Relaxed surfaces of NbVO4 (Cmmm)

Miller indices refer to the conventional cell with roughly a = 6.6 Å, b = 6.6 Å, c = 3.0 Å. A slab's termination, or an adsorbate's site, needn't be the most stable one. Unless it was free, the lattice is the bulk crystal's, which may come from another functional.

A (100) slab (8 Nb, 32 O and 8 V atoms), relaxed in r2SCAN with the first 20 atoms held:
48
Lattice="3.0418 0 0 0 13.0713 0 0 0 27.3655" pbc="T T F"
Nb 0 0.006 12.016
O 0 1.98 12.02
V 1.521 3.274 12.016
O 0 4.568 12.012
Nb 0 6.541 12.016
O 0 8.515 12.02
V 1.521 9.809 12.016
O 0 11.103 12.012
O 1.521 0.001 13.31
O 1.521 6.537 13.31
O 1.521 3.281 14.055
O 1.521 9.817 14.055
V 1.521 0.009 15.349
O 0 1.303 15.345
Nb 0 3.277 15.349
V 1.521 6.544 15.349
O 0 7.838 15.345
Nb 0 9.812 15.349
O 0 5.25 15.353
O 0 11.786 15.353
O 1.521 3.27 7.441
O 1.521 9.805 7.441
O 0 1.241 8.573
Nb 0 3.209 8.604
O 0 5.273 8.596
O 0 7.776 8.573
Nb 0 9.745 8.604
O 0 11.809 8.596
V 1.521 6.465 8.776
V 1.521 13.001 8.776
O 1.521 3.251 10.002
O 1.521 9.787 10.002
O 1.521 0.012 10.706
O 1.521 6.547 10.706
O 1.521 3.271 16.66
O 1.521 9.806 16.66
O 1.521 0.031 17.363
O 1.521 6.567 17.363
V 1.521 3.353 18.589
V 1.521 9.888 18.589
Nb 0 0.073 18.761
O 0 2.042 18.792
O 0 4.545 18.77
Nb 0 6.609 18.761
O 0 8.578 18.792
O 0 11.081 18.77
O 1.521 0.013 19.925
O 1.521 6.548 19.925

A (111) slab (10 Nb, 40 O and 10 V atoms), relaxed in r2SCAN with the first 20 atoms held:
60
Lattice="5.5728 0 0 0.1533 9.3295 0 0 0 26.5379" pbc="T T F"
O 1.238 3.267 11.492
O 4.048 3.763 11.502
O 1.314 7.932 11.492
O 4.125 8.428 11.502
O 5.514 0.929 12.487
O 2.752 1.425 12.498
O 5.59 5.593 12.487
O 2.828 6.09 12.498
Nb 3.913 0.027 13.269
V 1.164 2.36 13.269
Nb 3.989 4.692 13.269
V 1.241 7.024 13.269
O 5.15 3.294 14.04
O 5.227 7.959 14.04
O 2.388 3.791 14.051
O 2.465 8.456 14.051
O 3.853 0.956 15.036
O 1.091 1.452 15.046
O 3.93 5.621 15.036
O 1.168 6.117 15.046
O 3.281 0.988 7.386
O 3.357 5.653 7.386
O 0.462 1.313 7.513
O 0.539 5.977 7.513
Nb 1.844 0.277 8.253
V 4.526 2.203 8.279
Nb 1.921 4.942 8.253
V 4.603 6.868 8.279
O 2.87 3.263 8.902
O 0.131 3.729 8.937
O 2.947 7.928 8.902
O 0.207 8.394 8.937
O 1.609 0.929 10
O 4.375 1.388 10.011
O 1.685 5.594 10
O 4.451 6.053 10.011
V 2.814 2.362 10.723
Nb 5.606 4.54 10.672
V 2.891 7.027 10.723
Nb 5.682 9.204 10.672
V 5.087 2.357 15.815
V 5.164 7.022 15.815
Nb 2.296 0.18 15.865
Nb 2.373 4.844 15.865
O 3.527 3.331 16.527
O 0.72 3.791 16.538
O 3.604 7.996 16.527
O 0.797 8.455 16.538
O 2.198 0.99 17.601
O 5.032 1.456 17.635
O 2.275 5.655 17.601
O 5.108 6.121 17.635
V 3.376 2.516 18.259
Nb 0.484 4.442 18.285
V 3.452 7.181 18.259
Nb 0.561 9.107 18.285
O 1.867 3.407 19.025
O 1.943 8.071 19.025
O 4.621 3.731 19.152
O 4.698 8.396 19.152

A (021) slab (10 Nb, 40 O and 10 V atoms, net moment 0.4 μB), relaxed in r2SCAN with the first 34 atoms held:
60
Lattice="5.5728 0 0 2.4055 10.679 0 0 0 28.6023" pbc="T T F"
O 1.091 3.341 11.843
O 5.08 8.681 11.843
O 2.311 0.822 12.079
O 3.853 2.9 12.071
V 5.077 4.53 12.075
O 6.3 6.161 12.079
O 2.27 8.239 12.071
V 3.493 9.87 12.075
O 5.073 0.38 12.306
O 3.49 5.72 12.306
Nb 2.252 2.481 13.188
Nb 6.241 7.82 13.188
O 5.004 4.581 14.07
O 3.42 9.921 14.07
V 5 0.431 14.301
O 0.651 2.062 14.305
O 2.193 4.14 14.297
V 3.417 5.771 14.301
O 4.64 7.402 14.305
O 6.182 9.48 14.297
O 3.413 1.621 14.533
O 1.829 6.96 14.533
Nb 6.165 3.721 15.414
Nb 4.581 9.061 15.414
O 4.927 0.482 16.296
O 3.343 5.822 16.296
O 2.116 0.041 16.524
V 3.34 1.672 16.528
O 4.563 3.302 16.532
O 6.106 5.381 16.524
V 1.756 7.011 16.528
O 2.98 8.642 16.532
O 1.753 2.861 16.759
O 5.742 8.201 16.759
O 0.751 0.406 7.319
Nb 0.714 0.548 9.014
O 2.368 1.728 9.548
O 6.775 7.655 9.698
O 6.869 10.543 9.689
O 5.345 2.21 9.815
O 1.964 4.952 9.799
O 3.975 6.959 9.873
V 1.41 3.26 10.04
V 5.153 8.291 10.011
O 3.93 9.78 9.953
Nb 2.367 6.541 10.779
Nb 3.924 1.149 10.913
Nb 2.909 10.392 17.689
Nb 4.466 5 17.823
O 2.903 1.761 18.649
V 1.681 3.251 18.591
V 5.424 8.281 18.562
O 2.858 4.583 18.729
O 4.87 6.59 18.804
O 7.061 9.331 18.787
O 5.537 0.999 18.914
O 5.631 3.886 18.904
O 4.466 9.814 19.054
Nb 3.714 0.314 19.589
O 3.677 0.457 21.283

A (110) slab (8 Nb, 32 O and 8 V atoms, net moment 1.2 μB), relaxed in r2SCAN with the first 26 atoms held:
48
Lattice="3.0418 0 0 0 9.3389 0 0 0 33.4379" pbc="T T F"
V 1.521 2.472 12.054
V 1.521 7.141 12.054
O 0 1.569 12.981
O 0 6.238 12.981
O 1.521 3.932 13.477
O 1.521 8.602 13.477
Nb 0 0.183 14.387
Nb 0 4.852 14.387
O 1.521 1.103 15.296
O 1.521 5.773 15.296
O 0 3.467 15.793
O 0 8.136 15.793
V 1.521 2.563 16.719
V 1.521 7.233 16.719
O 0 1.66 17.645
O 0 6.329 17.645
O 1.521 4.024 18.142
O 1.521 8.693 18.142
Nb 0 0.275 19.051
Nb 0 4.944 19.051
O 1.521 1.195 19.961
O 1.521 5.864 19.961
O 0 3.558 20.457
O 0 8.228 20.457
V 1.521 2.655 21.383
V 1.521 7.324 21.383
O 1.521 4.26 8.394
O 0 6.449 8.597
O 1.521 9.036 8.583
O 0 2.254 8.785
V 1.521 7.184 9.376
Nb 0 0.652 9.492
Nb 0 4.437 9.491
O 1.521 5.58 10.542
O 0 7.931 10.747
O 1.521 1.035 10.754
O 0 3.408 11.112
O 0 6.389 22.326
O 0 1.865 22.691
O 1.521 8.762 22.683
O 1.521 4.217 22.896
Nb 0 5.36 23.947
Nb 0 9.144 23.946
V 1.521 2.612 24.062
O 0 7.543 24.653
O 0 3.347 24.84
O 1.521 0.761 24.855
O 1.521 5.537 25.044

A (131) slab (12 Nb, 48 O and 12 V atoms), relaxed in r2SCAN with the first 28 atoms held:
72
Lattice="7.6691 0 0 2.9545 10.0919 0 0 0 26.4448" pbc="T T F"
O 3.545 4.28 11.182
O 8.857 9.326 11.182
O 7.023 1.472 11.838
O 4.666 6.518 11.838
O 6.155 4.166 12.207
O 3.798 9.211 12.207
Nb 5.256 0.706 12.366
V 7.912 3.229 12.366
Nb 2.899 5.752 12.366
V 5.555 8.275 12.366
O 1.999 2.293 12.526
O 7.311 7.339 12.526
O 8.801 4.986 12.895
O 6.444 10.032 12.895
O 4.61 2.179 13.55
O 2.253 7.225 13.55
O 3.742 4.872 13.919
O 9.054 9.918 13.919
Nb 2.843 1.413 14.078
V 5.499 3.936 14.078
Nb 8.155 6.459 14.078
V 3.142 8.982 14.078
O 7.256 3 14.238
O 4.898 8.046 14.238
O 1.076 0.647 14.607
O 6.388 5.693 14.607
O 2.197 2.885 15.262
O 7.509 7.931 15.262
O 8.333 3.355 7.593
O 5.974 8.402 7.592
O 3.8 0.903 8.433
O 9.111 5.948 8.434
Nb 8.019 4.428 8.889
Nb 5.662 9.474 8.89
O 6.687 0.749 9.138
V 5.28 1.804 9.111
O 4.33 5.795 9.138
V 2.923 6.849 9.111
O 6.032 3.642 9.298
O 3.675 8.688 9.299
O 1.651 0.936 10.143
O 6.963 5.982 10.143
O 8.693 3.59 10.462
O 6.337 8.636 10.461
Nb 5.369 5.004 10.571
Nb 3.011 10.05 10.571
V 2.636 2.472 10.735
V 7.948 7.518 10.734
O 4.419 1.737 10.834
O 2.062 6.783 10.834
O 3.68 0.382 15.611
O 8.992 5.428 15.611
V 3.106 4.693 15.71
V 8.418 9.74 15.71
Nb 8.042 2.161 15.874
Nb 5.685 7.207 15.874
O 4.718 3.575 15.983
O 10.029 8.621 15.983
O 6.448 1.184 16.302
O 4.091 6.229 16.302
O 7.379 3.523 17.147
O 5.021 8.569 17.146
V 2.819 0.316 17.334
O 1.412 1.37 17.307
V 8.131 5.362 17.334
O 6.724 6.416 17.307
Nb 5.392 2.738 17.555
Nb 3.035 7.783 17.555
O 4.3 1.217 18.011
O 1.942 6.263 18.011
O 5.078 3.81 18.852
O 2.723 8.855 18.853

A (010) slab (8 Nb, 32 O and 8 V atoms), relaxed in r2SCAN with the first 20 atoms held:
48
Lattice="3.0418 0 0 0 13.3303 0 0 0 27.1714" pbc="T T F"
O 1.521 5.371 11.946
O 1.521 12.036 11.946
Nb 0 0 11.952
O 1.521 1.294 11.957
V 1.521 3.333 11.952
Nb 0 6.665 11.952
O 1.521 7.959 11.957
V 1.521 9.998 11.952
O 0 3.335 13.246
O 0 10.001 13.246
O 0 6.659 13.926
O 0 13.325 13.926
O 1.521 2.036 15.214
Nb 0 3.33 15.22
O 1.521 4.624 15.225
V 1.521 6.662 15.22
O 1.521 8.701 15.214
Nb 0 9.995 15.22
O 1.521 11.289 15.225
V 1.521 13.327 15.22
O 0 0.003 7.517
O 0 6.668 7.517
O 1.521 2.068 8.391
O 1.521 4.621 8.422
O 1.521 8.733 8.391
O 1.521 11.286 8.422
V 1.521 0.006 8.474
V 1.521 6.671 8.474
Nb 0 3.337 8.779
Nb 0 10.002 8.779
O 0 0.013 9.973
O 0 6.678 9.973
O 0 3.316 10.598
O 0 9.981 10.598
O 0 0.014 16.574
O 0 6.679 16.574
O 0 3.317 17.199
O 0 9.982 17.199
Nb 0 6.658 18.392
Nb 0 13.323 18.392
V 1.521 3.323 18.697
O 1.521 5.374 18.749
V 1.521 9.989 18.697
O 1.521 12.039 18.749
O 1.521 1.262 18.781
O 1.521 7.927 18.781
O 0 3.327 19.654
O 0 9.992 19.654

A (221) slab (12 Nb, 48 O and 12 V atoms), relaxed in r2SCAN with the first 28 atoms held:
72
Lattice="7.6691 0 0 0.1114 9.3301 0 0 0 25.3702" pbc="T T F"
O 3.545 3.787 10.573
O 3.601 8.452 10.573
O 1.999 1.446 11.094
O 2.055 6.111 11.094
V 0.243 2.376 11.289
V 0.299 7.041 11.289
O 6.155 3.305 11.484
O 6.211 7.97 11.484
O 4.61 0.964 12.004
O 4.666 5.629 12.004
Nb 2.843 0.058 12.215
Nb 2.899 4.723 12.215
O 1.132 3.816 12.425
O 1.188 8.481 12.425
O 7.256 1.475 12.946
O 7.311 6.14 12.946
V 5.499 2.405 13.14
V 5.555 7.07 13.14
O 3.742 3.334 13.335
O 3.798 7.999 13.335
O 2.197 0.993 13.856
O 2.253 5.658 13.856
Nb 0.43 0.086 14.066
Nb 0.486 4.751 14.066
O 6.388 3.845 14.277
O 6.444 8.51 14.277
O 4.843 1.504 14.797
O 4.898 6.169 14.797
O 6.515 1.221 7.376
O 6.57 5.886 7.376
O 3.636 2.883 7.484
O 3.692 7.548 7.484
V 5.127 2.293 7.932
V 5.183 6.958 7.932
O 1.656 1.027 8.252
O 1.711 5.693 8.252
Nb 0.078 0.238 8.582
Nb 0.133 4.903 8.582
O 5.97 3.72 8.764
O 6.026 8.385 8.764
O 4.363 1.394 9.329
V 2.623 2.33 9.343
O 4.419 6.059 9.329
V 2.678 6.995 9.343
O 0.875 3.33 9.501
O 0.931 7.995 9.501
O 7.012 0.99 10.142
O 7.068 5.655 10.141
Nb 5.292 4.594 10.418
Nb 5.348 9.259 10.418
V 3.173 2.359 14.852
V 3.229 7.024 14.852
O 1.566 3.622 15.444
O 1.622 8.287 15.444
O 7.438 1.11 15.743
O 7.493 5.775 15.743
O 4.121 3.688 15.875
O 4.176 8.353 15.875
Nb 5.716 0.164 16.104
Nb 5.772 4.829 16.104
O 2.277 1.52 16.524
O 2.333 6.185 16.524
V 0.614 2.594 16.854
V 0.669 7.259 16.854
O 6.703 3.495 17.054
Nb 2.923 4.544 17.082
O 6.759 8.16 17.054
Nb 2.979 9.209 17.082
O 4.587 0.633 17.613
O 4.643 5.298 17.613
O 1.731 3.636 18.137
O 1.787 8.301 18.137

A (221) slab (12 Nb, 48 O and 12 V atoms), relaxed in r2SCAN with the first 28 atoms held:
72
Lattice="7.6691 0 0 0.1114 9.3301 0 0 0 25.3702" pbc="T T F"
O 3.545 3.787 10.573
O 3.601 8.452 10.573
O 1.999 1.446 11.094
O 2.055 6.111 11.094
V 0.243 2.376 11.289
V 0.299 7.041 11.289
O 6.155 3.305 11.484
O 6.211 7.97 11.484
O 4.61 0.964 12.004
O 4.666 5.629 12.004
Nb 2.843 0.058 12.215
Nb 2.899 4.723 12.215
O 1.132 3.816 12.425
O 1.188 8.481 12.425
O 7.256 1.475 12.946
O 7.311 6.14 12.946
V 5.499 2.405 13.14
V 5.555 7.07 13.14
O 3.742 3.334 13.335
O 3.798 7.999 13.335
O 2.197 0.993 13.856
O 2.253 5.658 13.856
Nb 0.43 0.086 14.066
Nb 0.486 4.751 14.066
O 6.388 3.845 14.277
O 6.444 8.51 14.277
O 4.843 1.504 14.797
O 4.898 6.169 14.797
O 6.423 1.246 7.371
O 6.478 5.911 7.371
O 3.519 2.932 7.639
O 3.575 7.597 7.639
V 5.057 2.302 7.966
V 5.113 6.967 7.966
O 1.583 1.051 8.204
O 1.638 5.716 8.204
Nb 0.031 0.259 8.547
Nb 0.087 4.924 8.547
O 5.946 3.715 8.752
O 6.002 8.38 8.752
O 4.327 1.358 9.339
O 4.383 6.023 9.339
V 2.545 2.372 9.361
V 2.601 7.037 9.362
O 0.86 3.355 9.456
O 0.916 8.02 9.456
O 7.002 1.007 10.136
O 7.058 5.672 10.136
Nb 5.278 4.597 10.407
Nb 5.333 9.262 10.407
V 3.177 2.359 14.847
V 3.232 7.024 14.847
O 1.571 3.617 15.437
O 1.627 8.282 15.437
O 7.441 1.107 15.743
O 7.497 5.772 15.743
O 4.124 3.689 15.876
O 4.18 8.354 15.876
Nb 5.72 0.16 16.112
Nb 5.776 4.825 16.112
O 2.283 1.518 16.52
O 2.339 6.183 16.52
V 0.621 2.591 16.851
V 0.677 7.256 16.851
O 6.707 3.496 17.055
Nb 2.929 4.544 17.084
O 6.762 8.161 17.055
Nb 2.984 9.209 17.085
O 4.592 0.633 17.618
O 4.647 5.298 17.618
O 1.736 3.638 18.137
O 1.791 8.303 18.137

A (241) slab (16 Nb, 64 O and 16 V atoms), relaxed in r2SCAN with the first 34 atoms held:
96
Lattice="10.2508 0 0 4.9183 9.7795 0 0 0 25.3543" pbc="T T F"
O 9.039 2.634 11.079
O 6.373 7.524 11.079
O 3.9 2.153 11.203
O 11.485 7.043 11.203
Nb 2.127 1.247 11.355
Nb 9.712 6.137 11.355
O 0.354 0.342 11.508
O 7.938 5.231 11.508
O 2.8 4.75 11.632
O 10.384 9.64 11.632
V 4.565 3.9 12.016
V 12.15 8.79 12.016
O 6.331 3.05 12.401
O 13.915 7.939 12.401
O 11.443 2.569 12.525
O 8.777 7.458 12.525
Nb 9.67 1.663 12.677
Nb 7.004 6.553 12.677
O 7.897 0.757 12.829
O 5.231 5.647 12.829
O 2.758 0.276 12.954
O 10.343 5.166 12.954
V 12.108 4.316 13.338
V 9.442 9.205 13.338
O 3.623 3.465 13.722
O 11.207 8.355 13.722
O 8.735 2.984 13.847
O 6.069 7.874 13.847
Nb 6.962 2.079 13.999
Nb 4.296 6.968 13.999
O 5.189 1.173 14.151
O 12.773 6.063 14.151
O 10.301 0.692 14.276
O 7.635 5.582 14.276
O 1.554 1.55 6.868
O 4.883 4.537 7.24
O 13.864 9.511 7.428
O 8.65 8.017 7.483
Nb 0.379 0.729 8.022
V 2.683 2.597 8.083
V 10.051 7.703 8.314
O 6.595 6.505 8.433
O 11.476 6.607 8.417
O 4.161 1.723 8.478
O 9.085 1.791 8.557
Nb 7.693 0.298 8.721
Nb 5.184 5.371 8.727
O 10.787 9.397 8.671
O 2.768 4.29 8.871
O 5.754 9.006 8.99
O 8.101 4.166 9.061
V 7.399 7.946 9.321
O 1.263 2.017 9.409
V 9.57 3.403 9.475
O 3.9 6.682 9.637
O 6.708 1.735 9.745
O 9.101 7.214 9.819
Nb 12.463 5.723 9.937
Nb 4.933 0.966 10.082
O 10.62 4.813 10.203
O 13.158 9.213 10.22
O 8.019 9.742 10.189
O 5.475 4.246 10.262
V 7.265 3.492 10.691
V 4.675 8.343 10.695
V 9.409 4.724 14.664
V 6.666 9.652 14.659
O 11.198 3.969 15.092
O 8.434 8.782 15.134
O 6.054 3.403 15.151
O 13.573 8.253 15.165
Nb 11.741 7.25 15.273
Nb 4.21 2.493 15.417
O 7.573 1.002 15.535
O 9.965 6.481 15.609
O 2.523 1.534 15.718
V 7.103 4.813 15.88
O 5.16 6.198 15.945
V 9.274 0.269 16.034
O 8.573 4.05 16.294
O 5.587 8.989 16.365
O 3.654 3.925 16.483
Nb 11.49 2.845 16.627
Nb 8.981 7.918 16.633
O 10.804 8.598 16.683
O 7.588 6.424 16.797
O 5.197 1.608 16.937
O 10.078 1.711 16.921
O 12.513 6.493 16.876
V 6.623 0.512 17.04
V 3.739 5.619 17.272
Nb 6.044 7.486 17.332
O 8.023 0.199 17.871
O 7.728 8.484 17.927
O 11.791 3.679 18.114
O 4.869 6.666 18.486

A (421) slab (16 Nb, 64 O and 16 V atoms), relaxed in r2SCAN with the first 36 atoms held:
96
Lattice="10.2508 0 0 -4.7516 9.6867 0 0 0 25.297" pbc="T T F"
Nb 4.877 3.724 10.868
Nb -2.625 8.567 10.868
O 6.65 4.566 11.235
O -0.851 9.409 11.235
O 9.039 0.194 11.393
O 1.538 5.037 11.393
V 7.273 1.116 11.535
V -0.228 5.959 11.535
O 5.508 2.038 11.677
O -1.993 6.881 11.677
O 0.396 2.509 11.836
O 3.145 7.352 11.836
Nb 2.169 3.351 12.203
Nb 4.918 8.194 12.203
O 3.942 4.193 12.569
O -3.559 9.036 12.569
O -1.17 4.664 12.728
O 1.579 9.507 12.728
V 4.565 0.743 12.87
V 7.315 5.586 12.87
O 2.8 1.665 13.012
O 5.549 6.508 13.012
O 7.938 2.136 13.17
O 0.437 6.979 13.17
Nb -0.539 2.978 13.537
Nb 2.21 7.821 13.537
O 1.234 3.82 13.904
O 3.984 8.663 13.904
O 6.373 4.291 14.062
O -1.129 9.134 14.062
V 1.857 0.37 14.204
V 4.607 5.213 14.204
O 0.092 1.292 14.346
O 2.842 6.135 14.346
O 5.231 1.763 14.505
O -2.271 6.606 14.505
O 6.494 1.127 7.199
O -1.007 5.97 7.199
O 3.495 2.621 7.341
O 6.245 7.464 7.341
V 5.055 2.004 7.808
V -2.446 6.848 7.808
O 8.502 3.542 7.9
O 1.001 8.385 7.9
Nb 0.049 4.622 8.258
Nb 2.798 9.466 8.258
O 9.114 0.614 8.588
O 1.613 5.457 8.588
O 0.723 2.832 8.716
O 3.473 7.675 8.716
O 4.127 0.818 8.843
O 6.877 5.662 8.843
V 2.435 1.965 8.869
V 5.185 6.808 8.869
O 5.772 3.164 9.111
O -1.729 8.007 9.111
Nb 7.621 3.911 9.436
Nb 0.12 8.754 9.436
O 6.636 0.111 9.876
O 1.524 0.565 9.895
O -0.865 4.954 9.876
O 4.274 5.409 9.895
V -0.243 1.461 10.1
V 2.507 6.304 10.1
O 8.21 2.383 10.412
O 3.094 2.915 10.442
O 0.709 7.227 10.412
O 5.843 7.759 10.442
Nb 6.888 2.642 14.838
Nb -0.613 7.485 14.838
O -1.468 3.471 15.226
O 1.282 8.315 15.226
O 3.789 3.909 15.475
O -3.712 8.753 15.475
V 9.526 -0.001 15.606
V 2.025 4.843 15.606
O 7.813 1.029 15.693
O 2.562 1.477 15.696
O 0.312 5.873 15.693
O 5.311 6.32 15.696
Nb 4.365 2.26 16.493
V -0.867 4.705 16.476
Nb -3.136 7.103 16.493
V 1.883 9.548 16.476
O 6.082 3.077 16.561
O -1.419 7.921 16.561
O 0.748 3.698 16.903
O 3.497 8.541 16.903
O 5.153 0.642 17.145
Nb 1.433 1.982 17.105
O -2.348 5.485 17.145
Nb 4.183 6.825 17.105
O 0.087 0.816 17.352
O 2.836 5.659 17.352
O 3.109 2.354 17.987
O 5.859 7.198 17.987

A (311) slab (12 Nb, 48 O and 12 V atoms), relaxed in r2SCAN with the first 28 atoms held:
72
Lattice="7.6691 0 0 -2.7317 9.9848 0 0 0 24.4837" pbc="T T F"
O 6.155 1.967 10.172
O 0.955 6.959 10.172
O 2.055 4.717 10.851
O 4.524 9.71 10.851
O 1.132 2.092 11.236
O 3.601 7.085 11.236
V 5.499 0.516 11.377
Nb 2.899 3.012 11.377
V 0.299 5.508 11.377
Nb 5.368 8.004 11.377
O 4.666 3.932 11.518
O -0.535 8.924 11.518
O 3.742 1.307 11.902
O -1.458 6.299 11.902
O -0.358 4.057 12.581
O 2.111 9.05 12.581
O 6.388 1.432 12.966
O 1.188 6.424 12.966
Nb 0.486 2.352 13.107
V 5.555 4.848 13.107
Nb 2.955 7.344 13.107
V 0.354 9.84 13.107
O 2.253 3.272 13.248
O 4.721 8.264 13.248
O 1.329 0.646 13.633
O 3.798 5.639 13.633
O 4.898 3.397 14.312
O -0.302 8.389 14.312
O 4.179 0.885 7.26
O -1.021 5.877 7.26
O 5.977 3.368 7.841
O 0.777 8.361 7.841
O 0.993 2.66 7.992
Nb 0.078 4.491 7.979
O 3.462 7.653 7.992
Nb 2.547 9.483 7.979
O 6.895 0.344 8.148
V 2.669 1.721 8.07
O 1.695 5.336 8.148
V 5.137 6.713 8.07
O 1.935 0.377 9.097
O 4.404 5.369 9.097
O 3.521 2.736 9.445
O -1.679 7.728 9.445
V 0.208 1.154 9.549
Nb 5.329 3.556 9.526
V 2.677 6.147 9.549
Nb 0.129 8.548 9.526
O -0.558 4.626 9.77
O 1.911 9.619 9.77
O 3.943 0.737 14.714
O -1.258 5.73 14.714
V 3.176 4.21 14.935
V -2.024 9.202 14.935
Nb 5.725 1.808 14.958
O -0.137 2.628 15.038
Nb 0.524 6.8 14.958
O 2.332 7.62 15.038
O 1.45 4.987 15.387
O 3.918 9.979 15.386
O 1.69 0.028 16.336
O 4.159 5.02 16.336
V 0.716 3.643 16.414
V 3.185 8.636 16.414
Nb 3.306 0.873 16.505
O 2.391 2.703 16.492
Nb 5.775 5.865 16.505
O 4.86 7.696 16.491
O 5.077 1.995 16.643
O -0.124 6.988 16.643
O -0.795 4.479 17.223
O 1.674 9.471 17.223

A (110) slab (4 Nb, 16 O and 4 V atoms, net moment 0.9 μB), relaxed in r2SCAN with the first 12 atoms held:
24
Lattice="3.0418 0 0 0 4.6695 0 0 0 32.9416" pbc="T T F"
O 1.521 3.932 12.054
Nb 0 0.183 12.964
O 1.521 1.103 13.874
O 0 3.467 14.37
V 1.521 2.563 15.296
O 0 1.66 16.223
O 1.521 4.024 16.719
Nb 0 0.275 17.629
O 1.521 1.195 18.538
O 0 3.558 19.034
V 1.521 2.655 19.961
O 0 1.752 20.887
O 1.521 4.229 7.267
Nb 0 0.088 8.356
O 1.521 1.274 9.046
O 0 3.516 9.668
V 1.521 2.458 10.671
O 0 1.554 11.506
O 1.521 4.122 21.392
Nb 0 0.346 22.303
O 1.521 1.316 23.219
O 0 3.707 23.713
V 1.521 2.599 24.662
O 0 2.108 25.512

A (112) slab (8 Nb, 32 O and 8 V atoms), relaxed in r2SCAN with the first 18 atoms held:
48
Lattice="4.6695 0 0 0.183 9.8123 0 0 0 26.5018" pbc="T T F"
O 3.841 3.098 11.164
Nb 0.183 8.869 11.446
O 1.012 4.828 11.728
O 3.284 0.394 11.882
V 2.472 6.181 12.169
O 1.477 2.155 12.456
O 3.932 7.533 12.61
Nb 0.092 3.492 12.892
O 1.103 9.263 13.174
O 3.375 4.828 13.328
V 2.38 0.803 13.615
O 1.569 6.59 13.902
O 3.841 2.155 14.056
Nb 0.183 7.926 14.338
O 1.012 3.885 14.62
O 3.467 9.263 14.774
V 2.472 5.238 15.061
O 1.477 1.212 15.348
O 1.114 1.463 7.398
V 2.447 2.68 8.15
O 1.527 8.498 8.173
O 3.822 3.934 8.3
Nb 0.409 0.252 8.592
O 3.366 1.221 8.936
O 1.207 5.815 8.949
V 2.434 7.268 9.334
O 1.514 3.048 9.656
Nb 0.091 4.632 9.783
O 3.996 8.51 9.754
O 1.033 0.456 10.365
O 3.416 5.853 10.428
V 2.496 1.8 10.83
O 1.623 7.579 11.073
O 3.894 6.574 15.521
Nb 0.113 2.537 15.725
O 1.096 8.346 16.085
O 3.361 3.875 16.202
V 2.604 9.564 16.435
O 1.565 5.734 16.829
O 3.744 1.22 17.013
Nb 4.582 6.902 17.237
O 0.958 3.019 17.563
O 3.486 8.371 17.622
V 2.473 4.389 17.868
O 3.884 5.652 18.36
Nb 4.354 2.032 18.688
O 3.033 3.206 19.265
O 0.356 0.955 19.844
